Relaxed structures from a DFT study of the gas-phase ligand exchange MoOF4 + SiH(CH3)3 → MoH(O)F3 + SiF(CH3)3

They can include metastable forms and fragments. Learned potentials proposed many of the starting structures.

The products' complex (3 C, 4 F, 10 H, 1 Mo, 1 O and 1 Si atoms, singlet), relaxed in ωB97X-D3(BJ):
20
pbc="F F F"
Mo 1.968 1.146 1.816
F 2.748 -0.399 2.428
F 0.554 2.153 1.161
F 0.658 -0.571 0.619
F 2.704 1.013 0.11
O 2.69 2.261 2.778
C -2.046 0.114 0.36
H -1.872 1.112 0.789
H -2.897 0.182 -0.337
H -2.328 -0.572 1.174
Si -0.534 -0.488 -0.528
H 0.713 0.594 2.801
C -0.711 -2.227 -1.151
H 0.228 -2.583 -1.601
H -0.986 -2.915 -0.336
H -1.499 -2.279 -1.92
C 0.061 0.682 -1.833
H 1.025 0.351 -2.249
H 0.193 1.695 -1.426
H -0.67 0.733 -2.656

The reactants' complex (3 C, 4 F, 10 H, 1 Mo, 1 O and 1 Si atoms, singlet), relaxed in ωB97X-D3(BJ):
20
pbc="F F F"
Mo -0.774 -0.648 2.523
F -1.21 1.087 2.95
F -0.169 -2.017 1.434
F 0.995 -0.188 2.759
F -2.364 -0.746 1.595
O -1.122 -1.443 3.909
C 0.168 2.012 -1.461
H 0.543 1.968 -2.496
H 0.806 2.711 -0.898
H -0.853 2.425 -1.487
Si 0.189 0.312 -0.694
H -0.343 0.534 0.7
C -0.974 -0.856 -1.558
H -2.004 -0.467 -1.548
H -0.667 -0.986 -2.608
H -0.975 -1.844 -1.074
C 1.916 -0.359 -0.533
H 2.375 -0.465 -1.53
H 1.915 -1.346 -0.047
H 2.548 0.317 0.064
